Relaxed structures from a DFT study of these cases:
- an In vacancy with added H near the interface of amorphous Al2O3 on bixbyite In2O3(001)
- an In vacancy near the interface of amorphous Al2O3 on bixbyite In2O3(001)

They can include metastable forms and reference structures, such as a clean host or a free molecule. Learned potentials proposed many of the starting structures, and made any amorphous part.

A periodic cell (Al44In47O138, charge +1, net moment 2 μB), relaxed in r2SCAN:
229
Lattice="10.1571 0 0 0 10.1571 0 0 0 26.5713" pbc="T T T"
O 6.687 4.106 0.058
O 2.113 4.532 0.153
O 3.903 9.342 0.311
In 2.637 7.705 0.942
In 0.178 4.942 0.981
In 0.219 9.775 1.058
In 7.954 2.697 1.152
In 2.75 2.753 1.163
In 5.309 5.397 1.163
In 7.627 7.705 1.17
In 5.277 0.489 1.27
O 9.334 1.21 2.074
O 1.208 6.4 2.106
O 6.338 9.065 2.134
O 4.263 3.961 2.168
O 4.005 6.742 2.295
O 1.733 9.118 2.4
O 3.68 1.29 2.525
O 8.821 4.142 2.47
O 6.772 6.277 2.496
O 9.095 8.621 2.479
O 6.544 1.702 2.581
O 1.41 3.612 2.576
In 7.86 0.104 3.33
In 2.69 5.203 3.272
In 4.965 2.639 3.727
In 10.033 2.679 3.657
In 0.513 7.729 3.658
In 5.536 7.711 3.651
In 2.695 0.116 3.975
In 7.824 5.203 4.04
O 4.041 8.69 4.731
O 1.402 1.7 4.78
O 6.492 3.64 4.792
O 3.697 4.109 4.832
O 1.772 6.332 4.834
O 9.139 6.791 4.84
O 6.814 9.175 4.839
O 8.797 1.269 4.854
O 4.156 1.298 5.24
O 9.244 4.023 5.247
O 6.366 6.418 5.224
O 1.286 9.092 5.205
In 0.215 0.525 6.199
In 2.758 2.678 6.185
In 7.834 2.669 6.226
In 5.237 4.865 6.178
In 0.215 5.554 6.212
In 2.737 7.742 6.188
In 7.773 7.794 6.197
In 5.266 9.95 6.215
O 1.348 4.031 7.118
O 9.197 9.184 7.127
O 6.407 1.337 7.183
O 4.156 6.41 7.187
O 1.812 1.218 7.519
O 6.832 4.112 7.487
O 3.674 9.186 7.529
O 4.12 3.613 7.589
O 1.388 6.791 7.593
O 6.441 8.731 7.631
O 9.197 1.771 7.696
O 8.777 6.44 7.651
In 7.794 0.162 8.446
In 2.769 5.199 8.448
In 10.076 7.904 8.6
In 0.717 2.659 8.73
In 5.59 2.653 8.79
In 4.849 7.817 8.777
In 7.488 5.394 8.943
In 2.721 0.145 9.134
O 1.966 3.917 9.821
O 4.053 1.703 9.931
O 9.277 3.644 9.928
O 9.419 4.969 9.912
O 6.456 6.917 9.89
O 1.344 8.724 9.861
O 8.738 8.994 9.908
O 6.883 1.306 9.967
O 3.708 6.38 9.959
O 6.406 4.1 10.247
O 1.265 1.288 10.335
O 4.081 9.128 10.345
In 2.654 7.775 11.349
In 0.121 9.977 11.339
In 5.127 0.557 11.395
In 2.626 2.705 11.395
In 7.736 2.762 11.41
In 5.244 5.603 11.363
In 7.607 7.909 11.405
O 4.169 4.024 12.187
O 9.149 1.339 12.338
O 1.262 6.5 12.345
O 6.214 9.184 12.296
O 6.834 6.371 12.592
O 6.357 1.817 12.653
O 4.049 6.873 12.714
O 9.07 8.759 12.651
O 1.669 9.248 12.652
O 8.633 4.005 12.774
O 3.621 1.303 12.866
O 1.578 3.471 13.028
In 2.631 5.262 13.375
In 7.649 0.19 13.48
In 0.413 7.699 13.808
In 4.872 2.796 13.882
In 9.995 2.81 13.903
In 5.435 7.782 14.009
In 7.903 5.315 14.186
In 2.489 0.127 14.291
O 3.971 4.482 14.85
O 8.921 7.001 14.912
O 6.942 8.986 14.882
O 1.009 1.439 15.141
O 6.674 3.614 15.081
O 4.089 9.112 15.055
O 8.634 1.146 15.216
O 5.777 1.301 15.201
O 6.167 6.239 15.277
O 2.049 6.317 15.262
O 9.331 4.17 15.438
O 1.065 8.932 15.447
Al 7.234 2.068 15.794
Al 7.948 8.077 15.938
Al 4.719 0.247 16.087
Al 10.084 0.206 16.113
Al 5.898 4.773 16.18
O 3.314 1.28 16.325
Al 3.056 5.027 16.295
O 1.631 3.943 16.475
Al 1.669 7.403 16.651
Al 1.845 2.146 16.765
Al 0.07 4.827 16.779
O 9.076 9.075 16.929
O 4.582 4.124 17.178
O 0.152 6.553 17.285
O 7.374 4.912 17.363
O 6.979 7.674 17.363
O 5.586 10.028 17.545
O 0.551 1.127 17.569
O 7.304 2.124 17.566
O 3.019 6.302 17.592
O 1.395 8.603 18.002
Al 9.798 8.127 18.335
Al 7.968 3.562 18.396
O 9.747 4.011 18.4
Al 7.38 6.332 18.373
Al 5.82 8.479 18.477
O 2.361 2.816 18.559
Al 4.084 3.235 18.593
Al 6.508 0.897 18.708
O 4.152 8.25 18.987
O 5.876 6.506 19.249
Al 0.687 0.719 19.291
Al 3.783 6.431 19.281
Al 2.531 8.767 19.306
O 4.976 1.86 19.402
O 8.695 6.954 19.431
Al 1.034 3.594 19.487
O 6.79 9.447 19.58
O 9.696 9.513 19.642
O 6.883 3.958 19.724
O 4.147 4.587 19.721
O 2.385 0.29 19.797
O 7.675 1.467 20.052
O 2.154 7.257 20.126
O 0.23 2.181 20.237
Al 5.843 5.284 20.607
O 1.758 4.708 20.672
Al 8.187 9.873 20.653
Al 3.887 1.017 20.76
Al 6.448 2.576 20.898
O 4.332 6.334 21.222
Al 8.432 6.806 21.226
Al 1.482 6.314 21.437
Al 3.566 4.229 21.489
Al 9.245 2.289 21.637
O 3.05 2.424 21.55
O 5.512 1.203 21.724
O 5.384 3.926 21.792
O 7.153 5.75 21.762
O 7.842 8.405 21.794
O 3.689 9.483 21.771
O 9.925 6.152 21.959
O 9.094 0.552 22.059
O 7.731 3.015 22.081
Al 3.934 7.732 22.178
O 0.154 3.372 22.634
O 2.297 7.292 22.746
Al 1.855 2.79 22.918
O 1.438 0.914 22.979
Al 6.808 4.223 23.071
O 2.784 4.457 23.091
Al 2.893 10.127 23.194
Al 6.945 8.322 23.337
Al 10.103 0.04 23.401
Al 9.854 4.966 23.378
Al 5.689 1.158 23.453
O 5.197 7.82 23.486
O 0.044 8.526 23.946
O 6.876 10.021 24.006
O 4.084 0.86 24.135
O 6.157 2.697 24.134
O 8.295 4.7 24.129
O 5.894 5.333 24.256
O 0.826 5.802 24.505
O 7.848 7.323 24.456
Al 1.696 7.595 24.472
O 2.507 9.225 24.614
O 1.727 2.975 24.7
O 9.471 1.009 24.813
Al 2.445 4.761 24.936
Al 4.888 6.664 24.867
O 3.159 6.67 25.273
Al 7.888 0.369 25.391
Al 7.411 5.691 25.358
Al 9.379 7.743 25.383
Al 0.49 2.145 25.595
O 4.275 4.395 25.596
Al 3.23 0.354 25.736
Al 5.501 3.026 25.717
O 6.011 6.798 26.303
O 0.861 7.994 26.29
O 8.562 9.145 26.323
O 6.878 1.327 26.436
O 1.608 1.047 26.549
O 4.269 1.873 26.463
O 8.783 6.308 26.535
O 9.662 3.197 26.553

A periodic cell (Al44In47O138, net moment 1 μB), relaxed in r2SCAN:
229
Lattice="10.1571 0 0 0 10.1571 0 0 0 26.5713" pbc="T T T"
O 6.571 4.003 0.126
O 1.962 4.524 0.188
O 3.881 9.396 0.329
In 2.656 7.707 0.926
In 0.105 4.931 1.03
In 7.891 2.656 1.145
In 7.612 7.702 1.145
In 0.22 9.778 1.078
In 2.723 2.795 1.174
In 5.324 5.387 1.191
In 5.279 0.516 1.254
O 9.325 1.198 2.095
O 1.192 6.407 2.134
O 6.327 9.058 2.132
O 4.214 3.994 2.206
O 4.01 6.755 2.298
O 1.735 9.122 2.413
O 3.663 1.314 2.519
O 8.775 4.117 2.478
O 6.784 6.285 2.51
O 9.085 8.606 2.48
O 6.513 1.691 2.622
O 1.389 3.611 2.631
In 7.847 0.09 3.329
In 2.667 5.219 3.29
In 4.93 2.653 3.739
In 10.006 2.662 3.666
In 0.511 7.74 3.667
In 5.541 7.716 3.654
In 2.684 0.136 3.974
In 7.819 5.202 4.05
O 4.042 8.702 4.734
O 1.381 1.7 4.808
O 6.471 3.649 4.792
O 8.777 1.255 4.858
O 3.675 4.127 4.87
O 1.772 6.352 4.869
O 9.142 6.79 4.86
O 6.824 9.158 4.857
O 6.37 6.422 5.242
O 1.288 9.107 5.22
O 4.123 1.314 5.256
O 9.235 4.026 5.257
In 0.207 0.523 6.229
In 2.71 2.699 6.212
In 7.817 2.67 6.216
In 5.241 4.871 6.194
In 0.211 5.57 6.23
In 2.736 7.772 6.205
In 7.794 7.765 6.231
In 5.269 9.959 6.189
O 6.381 1.337 7.174
O 1.313 4.059 7.165
O 4.167 6.429 7.199
O 9.229 9.131 7.162
O 6.812 4.107 7.491
O 3.702 9.211 7.534
O 1.75 1.31 7.582
O 9.171 1.723 7.645
O 4.09 3.631 7.608
O 1.422 6.818 7.636
O 6.476 8.744 7.63
O 8.829 6.391 7.706
In 7.815 0.172 8.415
In 2.764 5.212 8.432
In 4.951 7.795 8.735
In 10.09 7.864 8.686
In 5.596 2.672 8.758
In 0.526 2.802 8.828
In 7.746 5.154 9.031
In 2.744 0.247 9.088
O 9.041 3.716 9.747
O 6.593 6.807 9.847
O 1.407 8.832 9.843
O 6.863 1.275 9.942
O 1.919 4.033 9.877
O 8.776 9.087 9.937
O 4.048 1.772 9.958
O 3.753 6.418 9.958
O 6.319 4.055 10.275
O 4.177 9.185 10.275
O 1.272 1.371 10.386
O 9.867 6.647 10.871
In 2.767 7.894 11.212
In 5.219 0.604 11.319
In 7.887 2.798 11.274
In 5.274 5.591 11.29
In 0.142 10.014 11.315
In 2.631 2.781 11.379
In 7.668 7.876 11.362
O 0.693 6.656 11.758
O 4.194 4.072 12.28
O 6.232 9.176 12.26
O 9.222 1.382 12.369
O 6.445 1.848 12.597
O 6.733 6.43 12.62
O 3.891 6.882 12.702
O 9.065 8.821 12.674
O 1.677 9.094 12.651
O 8.616 4.054 12.772
O 3.605 1.336 12.86
O 1.555 3.689 12.988
In 7.664 0.216 13.44
In 2.767 5.261 13.511
In 4.959 2.775 13.827
In 10.002 2.879 13.866
In 0.341 7.776 13.86
In 5.445 7.799 13.944
In 7.864 5.33 14.172
In 2.483 0.135 14.262
O 1.784 6.532 14.936
O 8.852 7.024 14.899
O 6.91 9.031 14.869
O 4.042 4.505 14.985
O 4.083 9.104 15.017
O 1.009 1.513 15.103
O 6.675 3.612 15.077
O 8.629 1.143 15.217
O 5.774 1.313 15.182
O 6.139 6.249 15.273
O 9.315 4.172 15.436
O 1.035 9.057 15.427
Al 7.239 2.063 15.79
Al 7.908 8.117 15.924
Al 4.725 0.235 16.054
Al 10.056 0.248 16.091
Al 5.897 4.771 16.168
O 3.306 1.26 16.292
O 1.642 3.957 16.423
Al 3.187 4.803 16.496
Al 1.667 7.386 16.566
Al 1.84 2.129 16.731
Al 0.06 4.818 16.765
O 9.069 9.081 16.909
O 0.173 6.542 17.223
O 4.662 4.026 17.26
O 6.967 7.672 17.343
O 7.382 4.91 17.352
O 3.027 6.283 17.447
O 5.598 10.035 17.515
O 0.558 1.129 17.552
O 7.314 2.112 17.558
O 1.413 8.57 17.944
Al 9.81 8.127 18.299
Al 7.97 3.555 18.386
O 9.758 4.006 18.381
Al 7.383 6.337 18.356
Al 5.819 8.486 18.442
O 2.375 2.842 18.514
Al 6.522 0.883 18.706
Al 4.112 3.171 18.68
O 4.148 8.228 18.901
O 5.864 6.47 19.208
Al 0.694 0.706 19.282
Al 3.819 6.433 19.291
Al 2.535 8.749 19.26
O 4.976 1.789 19.418
O 8.716 6.962 19.386
Al 1.044 3.591 19.488
O 6.793 9.425 19.558
O 9.707 9.498 19.613
O 6.866 3.906 19.701
O 4.144 4.58 19.728
O 2.391 0.265 19.775
O 7.677 1.437 20.047
O 2.182 7.219 20.059
O 0.239 2.17 20.208
O 1.775 4.707 20.648
Al 5.876 5.271 20.604
Al 8.192 9.855 20.656
Al 3.921 0.976 20.8
Al 6.481 2.554 20.927
O 4.372 6.363 21.194
Al 8.478 6.819 21.205
Al 1.536 6.316 21.423
O 3.074 2.414 21.527
Al 3.598 4.207 21.508
Al 9.295 2.274 21.648
O 7.239 5.712 21.667
O 5.542 1.2 21.755
O 5.417 3.921 21.784
O 7.831 8.395 21.783
O 3.719 9.478 21.773
O 9.978 6.174 21.924
O 9.136 0.532 22.036
O 7.771 2.984 22.085
Al 3.995 7.72 22.23
O 0.204 3.384 22.583
O 2.336 7.304 22.723
O 1.462 0.923 22.949
Al 1.884 2.791 22.931
Al 6.896 4.216 23.086
O 2.797 4.452 23.082
Al 2.912 10.131 23.199
Al 10.135 0.037 23.404
Al 9.934 4.981 23.351
Al 6.92 8.294 23.355
Al 5.71 1.166 23.499
O 5.202 7.754 23.529
O 0.101 8.529 23.931
O 6.885 10.009 24.002
O 4.082 0.894 24.125
O 8.409 4.684 24.116
O 6.1 5.39 24.143
O 6.154 2.718 24.163
O 7.944 7.365 24.42
O 0.867 5.836 24.479
Al 1.737 7.62 24.473
O 2.509 9.265 24.62
O 1.696 2.99 24.7
O 9.476 1.003 24.792
Al 4.847 6.349 24.911
Al 2.422 4.775 25.025
Al 7.484 5.778 25.247
O 3.134 6.745 25.322
Al 7.913 0.318 25.398
Al 9.446 7.747 25.388
Al 0.459 2.164 25.616
Al 5.333 3.209 25.641
O 4.218 4.582 25.557
Al 3.218 0.401 25.749
O 6.055 6.731 26.28
O 0.885 8.017 26.299
O 8.613 9.114 26.32
O 4.239 1.94 26.433
O 6.926 1.161 26.517
O 8.803 6.309 26.515
O 1.587 1.068 26.554
O 9.591 3.171 26.565

A periodic cell (Al44In47O138, net moment 1 μB), relaxed in r2SCAN:
229
Lattice="10.1571 0 0 0 10.1571 0 0 0 26.5713" pbc="T T T"
O 6.55 3.989 0.14
O 1.954 4.538 0.192
O 3.864 9.403 0.327
In 2.645 7.704 0.908
In 0.084 4.935 1.008
In 7.874 2.649 1.135
In 7.584 7.697 1.125
In 0.202 9.774 1.06
In 5.263 0.519 1.239
In 2.701 2.794 1.157
In 5.288 5.377 1.167
O 9.304 1.188 2.088
O 1.166 6.396 2.13
O 6.301 9.053 2.12
O 4.185 3.996 2.219
O 3.982 6.748 2.293
O 1.707 9.111 2.403
O 3.638 1.311 2.511
O 8.759 4.11 2.478
O 6.757 6.277 2.496
O 9.055 8.596 2.473
O 6.486 1.686 2.62
O 1.371 3.594 2.628
In 7.813 0.075 3.305
In 2.636 5.206 3.278
In 9.977 2.654 3.646
In 0.473 7.719 3.646
In 5.512 7.707 3.628
In 4.891 2.639 3.729
In 2.648 0.135 3.948
In 7.79 5.191 4.032
O 4.011 8.704 4.709
O 8.732 1.249 4.831
O 1.343 1.697 4.813
O 6.431 3.643 4.776
O 6.786 9.149 4.847
O 3.627 4.106 4.894
O 1.734 6.319 4.867
O 9.11 6.767 4.858
O 6.337 6.404 5.222
O 1.253 9.091 5.19
O 4.077 1.306 5.257
O 9.206 4.001 5.274
In 0.147 0.489 6.172
In 7.745 2.642 6.187
In 2.675 2.676 6.228
In 5.206 4.86 6.181
In 0.173 5.542 6.23
In 7.739 7.742 6.211
In 2.711 7.774 6.16
In 5.222 9.941 6.177
O 4.154 6.449 7.149
O 9.172 9.111 7.114
O 6.309 1.329 7.17
O 1.273 4.041 7.279
O 6.759 4.088 7.476
O 3.651 9.2 7.527
O 1.688 1.268 7.57
O 9.082 1.653 7.593
O 1.393 6.823 7.587
O 6.417 8.717 7.615
O 4.019 3.643 7.656
O 8.811 6.375 7.713
In 7.731 0.128 8.406
In 2.762 5.29 8.363
In 10.069 7.895 8.617
In 0.399 2.667 8.742
In 5.553 2.662 8.783
In 4.891 7.798 8.768
In 7.696 5.141 9.012
In 2.7 0.195 9.1
O 9.006 3.663 9.684
O 6.551 6.803 9.832
O 6.806 1.248 9.93
O 3.701 6.392 9.928
O 1.343 8.789 9.86
O 8.738 9.023 9.892
O 3.966 1.77 9.957
O 1.82 4.199 10.011
O 1.219 1.417 10.319
O 6.321 4.048 10.268
O 4.104 9.165 10.305
O 0.872 5.082 10.444
In 5.18 0.591 11.347
In 7.871 2.792 11.292
In 5.272 5.591 11.319
In 2.695 7.835 11.341
In 0.123 9.999 11.314
In 7.603 7.901 11.355
In 2.615 2.623 11.503
O 4.127 4.04 12.162
O 9.183 1.341 12.332
O 6.231 9.193 12.267
O 1.33 6.571 12.382
O 6.427 1.865 12.586
O 6.848 6.378 12.584
O 9.079 8.753 12.612
O 1.692 9.316 12.629
O 4.092 6.887 12.672
O 8.646 4 12.787
O 3.682 1.299 12.885
O 1.575 3.502 13.047
In 7.658 0.216 13.446
In 2.673 5.285 13.382
In 4.959 2.825 13.839
In 0.415 7.75 13.8
In 9.995 2.815 13.918
In 5.481 7.777 13.982
In 7.934 5.324 14.176
In 2.527 0.131 14.307
O 4.01 4.471 14.836
O 8.951 7.011 14.906
O 6.983 8.992 14.854
O 4.136 9.105 15.037
O 1.041 1.452 15.138
O 6.711 3.615 15.088
O 8.669 1.151 15.202
O 5.824 1.298 15.162
O 6.196 6.234 15.27
O 2.116 6.321 15.266
O 1.101 8.945 15.435
O 9.357 4.181 15.45
Al 7.269 2.065 15.79
Al 7.981 8.093 15.928
Al 4.768 0.246 16.062
Al 10.119 0.218 16.108
Al 5.949 4.776 16.193
O 3.348 1.263 16.303
Al 3.106 5.02 16.293
O 1.671 3.944 16.465
Al 1.722 7.388 16.66
Al 1.889 2.148 16.764
Al 0.111 4.825 16.783
O 9.114 9.082 16.917
O 4.622 4.115 17.173
O 0.196 6.554 17.273
O 7.014 7.676 17.346
O 7.416 4.917 17.368
O 5.634 10.033 17.52
O 0.593 1.127 17.564
O 7.341 2.123 17.558
O 3.061 6.292 17.596
O 1.438 8.606 17.99
Al 9.839 8.136 18.328
Al 8.006 3.558 18.398
O 9.787 4.014 18.399
Al 7.422 6.344 18.37
O 2.402 2.819 18.548
Al 5.853 8.481 18.461
Al 4.126 3.238 18.602
Al 6.537 0.9 18.707
O 4.186 8.257 18.962
O 5.912 6.506 19.232
Al 0.719 0.719 19.291
Al 3.822 6.437 19.292
Al 2.571 8.773 19.302
O 5 1.845 19.394
O 8.741 6.976 19.412
Al 1.079 3.597 19.492
O 6.821 9.446 19.564
O 9.725 9.517 19.631
O 6.906 3.934 19.71
O 4.189 4.589 19.723
O 2.416 0.293 19.797
O 7.699 1.461 20.047
O 2.188 7.262 20.109
O 0.261 2.183 20.221
Al 5.889 5.283 20.601
O 1.806 4.722 20.658
Al 8.209 9.871 20.657
Al 3.927 1.018 20.774
Al 6.486 2.574 20.913
O 4.372 6.352 21.207
Al 8.484 6.828 21.218
Al 1.54 6.327 21.435
O 3.085 2.433 21.545
Al 3.612 4.23 21.503
Al 9.296 2.287 21.64
O 5.544 1.214 21.737
O 7.241 5.727 21.692
O 5.432 3.932 21.788
O 7.839 8.407 21.789
O 3.729 9.485 21.775
O 9.984 6.178 21.937
O 9.137 0.547 22.043
O 7.773 2.991 22.091
Al 3.992 7.728 22.218
O 0.207 3.393 22.589
O 2.345 7.302 22.744
Al 1.892 2.805 22.931
O 1.463 0.935 22.957
Al 6.894 4.23 23.074
O 2.811 4.462 23.099
Al 2.917 10.143 23.187
Al 6.915 8.3 23.344
Al 10.138 0.046 23.401
Al 9.933 4.985 23.354
Al 5.707 1.176 23.48
O 5.197 7.753 23.53
O 0.098 8.535 23.93
O 6.875 10.014 23.994
O 4.084 0.9 24.124
O 8.407 4.691 24.12
O 6.152 2.719 24.164
O 6.089 5.383 24.155
O 7.934 7.372 24.418
O 0.861 5.843 24.491
Al 1.736 7.63 24.469
O 2.501 9.278 24.613
O 1.694 2.999 24.707
O 9.47 1.002 24.796
Al 4.843 6.371 24.9
Al 2.416 4.781 25.022
Al 7.48 5.787 25.235
O 3.132 6.763 25.34
Al 7.903 0.317 25.387
Al 9.44 7.749 25.377
Al 0.45 2.166 25.606
Al 5.323 3.216 25.63
O 4.211 4.596 25.583
Al 3.209 0.406 25.737
O 6.048 6.738 26.28
O 0.871 8.025 26.301
O 8.6 9.111 26.314
O 4.228 1.948 26.431
O 6.92 1.148 26.52
O 8.793 6.308 26.51
O 1.576 1.074 26.554
O 9.581 3.167 26.567

A periodic cell (Al44In47O138, charge -1, net moment 2 μB), relaxed in r2SCAN:
229
Lattice="10.1571 0 0 0 10.1571 0 0 0 26.5713" pbc="T T T"
O 6.579 4.024 0.086
O 1.957 4.525 0.167
O 3.879 9.403 0.306
In 2.649 7.712 0.913
In 0.102 4.935 1.017
In 7.885 2.663 1.122
In 7.606 7.706 1.129
In 0.211 9.783 1.061
In 5.274 0.523 1.236
In 2.719 2.798 1.159
In 5.317 5.391 1.172
O 9.314 1.202 2.066
O 1.185 6.413 2.11
O 6.319 9.064 2.108
O 4.214 3.993 2.185
O 4.003 6.755 2.274
O 1.726 9.123 2.384
O 3.657 1.317 2.496
O 8.765 4.122 2.452
O 6.777 6.287 2.485
O 9.076 8.61 2.458
O 6.506 1.702 2.596
O 1.38 3.616 2.606
In 7.834 0.094 3.315
In 2.663 5.217 3.275
In 9.996 2.666 3.641
In 0.493 7.736 3.65
In 5.529 7.718 3.631
In 4.924 2.654 3.728
In 2.676 0.135 3.948
In 7.805 5.202 4.028
O 4.027 8.703 4.708
O 8.763 1.268 4.83
O 1.377 1.703 4.775
O 6.463 3.651 4.783
O 1.752 6.34 4.839
O 9.122 6.785 4.848
O 6.804 9.159 4.836
O 3.668 4.12 4.856
O 4.113 1.308 5.234
O 9.227 4.026 5.229
O 6.346 6.416 5.214
O 1.28 9.101 5.19
In 0.199 0.531 6.184
In 2.704 2.686 6.2
In 7.808 2.689 6.205
In 5.235 4.867 6.196
In 0.194 5.558 6.209
In 7.753 7.747 6.215
In 2.732 7.754 6.164
In 5.248 9.953 6.174
O 6.36 1.347 7.149
O 1.297 4.042 7.145
O 9.196 9.141 7.081
O 4.144 6.419 7.179
O 6.816 4.121 7.505
O 3.674 9.2 7.52
O 1.742 1.278 7.562
O 9.16 1.72 7.609
O 4.077 3.621 7.599
O 1.412 6.804 7.588
O 6.445 8.738 7.619
O 8.819 6.396 7.734
In 7.791 0.183 8.349
In 2.734 5.194 8.418
In 10.106 7.924 8.566
In 5.576 2.651 8.743
In 4.883 7.793 8.725
In 0.522 2.77 8.799
In 2.719 0.193 9.092
In 7.76 5.15 9.086
O 9.039 3.654 9.75
O 6.501 6.828 9.843
O 8.804 9.116 9.848
O 6.842 1.211 9.938
O 4.04 1.728 9.944
O 1.905 3.991 9.86
O 3.695 6.389 9.937
O 1.377 8.741 9.869
O 1.267 1.34 10.345
O 6.32 4.006 10.265
O 4.123 9.136 10.315
In 7.882 2.727 11.233
In 5.221 5.542 11.196
In 7.624 8.013 11.191
In 5.192 0.553 11.322
In 2.725 7.796 11.314
In 0.169 9.996 11.287
In 2.628 2.734 11.355
O 8.283 5.862 11.658
O 4.179 4.037 12.217
O 6.237 9.116 12.296
O 9.244 1.359 12.377
O 7.077 6.088 12.42
O 1.394 6.515 12.376
O 6.479 1.802 12.59
O 9.063 8.765 12.578
O 1.696 9.254 12.645
O 4.226 6.859 12.672
O 8.633 3.975 12.817
O 3.689 1.287 12.859
O 1.67 3.477 13.088
In 7.713 0.185 13.427
In 2.745 5.276 13.394
In 0.416 7.729 13.725
In 4.972 2.768 13.786
In 10.09 2.761 13.894
In 5.419 7.882 14.041
In 2.521 0.141 14.259
In 8.013 5.259 14.335
O 4.137 4.51 14.907
O 8.962 7.018 14.89
O 6.987 9.008 14.865
O 6.734 3.579 15.058
O 6.227 6.225 15.139
O 4.084 9.128 15.103
O 8.678 1.118 15.215
O 5.792 1.294 15.18
O 1.063 1.415 15.163
O 2.159 6.291 15.266
O 1.087 8.905 15.419
O 9.422 4.114 15.451
Al 7.264 2.025 15.784
Al 7.983 8.091 15.922
Al 5.793 4.746 16.027
Al 10.125 0.182 16.116
Al 4.733 0.278 16.111
Al 3.102 5.014 16.326
O 3.352 1.3 16.382
O 1.687 3.926 16.468
Al 1.709 7.394 16.624
Al 1.878 2.135 16.804
Al 0.135 4.799 16.8
O 9.107 9.056 16.928
O 4.612 4.111 17.203
O 7.388 4.907 17.285
O 0.203 6.531 17.25
O 6.97 7.652 17.3
O 7.337 2.097 17.55
O 5.631 10.017 17.528
O 0.574 1.108 17.574
O 3.054 6.295 17.602
O 1.426 8.591 17.978
Al 7.969 3.57 18.342
Al 7.387 6.313 18.317
Al 9.834 8.108 18.333
O 9.768 4 18.388
Al 5.844 8.457 18.46
O 2.376 2.816 18.568
Al 4.108 3.221 18.61
Al 6.536 0.88 18.71
O 4.173 8.257 18.962
O 5.896 6.501 19.208
Al 0.702 0.704 19.302
Al 3.805 6.434 19.297
Al 2.554 8.763 19.296
O 4.989 1.829 19.389
O 8.713 6.952 19.371
Al 1.052 3.589 19.506
O 6.827 9.418 19.55
O 9.72 9.491 19.637
O 6.888 3.927 19.674
O 4.171 4.583 19.723
O 2.4 0.282 19.79
O 7.681 1.437 20.048
O 2.169 7.254 20.101
O 0.238 2.169 20.22
O 1.786 4.721 20.646
Al 5.878 5.278 20.582
Al 8.199 9.856 20.66
Al 3.922 1.004 20.774
Al 6.478 2.569 20.898
O 4.371 6.364 21.189
Al 8.473 6.817 21.191
Al 1.535 6.321 21.441
O 3.077 2.425 21.528
Al 3.606 4.215 21.493
Al 9.285 2.277 21.644
O 5.54 1.209 21.729
O 7.235 5.713 21.66
O 5.425 3.926 21.767
O 7.833 8.392 21.777
O 3.723 9.484 21.762
O 9.972 6.173 21.918
O 9.128 0.538 22.04
O 7.766 2.993 22.067
Al 3.99 7.729 22.216
O 0.199 3.39 22.574
O 2.341 7.309 22.734
O 1.458 0.929 22.931
Al 1.883 2.801 22.916
Al 6.889 4.226 23.064
O 2.797 4.464 23.069
Al 2.911 10.14 23.18
Al 9.923 4.983 23.346
Al 6.918 8.292 23.345
Al 10.138 0.041 23.398
Al 5.708 1.171 23.474
O 5.198 7.76 23.516
O 0.093 8.53 23.913
O 6.883 10.013 23.981
O 4.083 0.898 24.106
O 6.149 2.722 24.14
O 8.399 4.682 24.105
O 6.091 5.394 24.125
O 7.936 7.357 24.406
O 0.861 5.836 24.465
Al 1.732 7.631 24.473
O 2.498 9.281 24.604
O 1.698 2.993 24.683
O 9.476 1.009 24.78
Al 4.841 6.357 24.895
Al 2.419 4.781 25.009
Al 7.471 5.768 25.244
O 3.131 6.752 25.313
Al 7.91 0.324 25.379
Al 9.436 7.744 25.37
O 4.213 4.588 25.539
Al 0.46 2.171 25.602
Al 5.332 3.216 25.618
Al 3.216 0.411 25.732
O 6.046 6.737 26.261
O 0.879 8.015 26.272
O 8.605 9.116 26.296
O 4.237 1.95 26.411
O 1.586 1.075 26.535
O 6.919 1.173 26.49
O 9.586 3.18 26.541
O 8.796 6.31 26.498
